Relaxed crystal structures

BaAu2SnSe4 (I222), relaxed in r2SCAN+rVV10:
{"group": "I222", "cell": {"a": 6.83, "b": 8.05, "c": 8.377}, "sites": [["Au", "4i", 0, 0, 0.3246], ["Ba", "2b", 0.5, 0, 0], ["Sn", "2d", 0, 0.5, 0], ["Se", "8k", 0.2137, 0.317, 0.821]]}

BaAu2SnTe4 (I222), relaxed in r2SCAN+rVV10:
{"group": "I222", "cell": {"a": 7.367, "b": 8.452, "c": 8.792}, "sites": [["Au", "4i", 0, 0, 0.3334], ["Ba", "2b", 0.5, 0, 0], ["Sn", "2d", 0, 0.5, 0], ["Te", "8k", 0.2198, 0.3107, 0.8185]]}
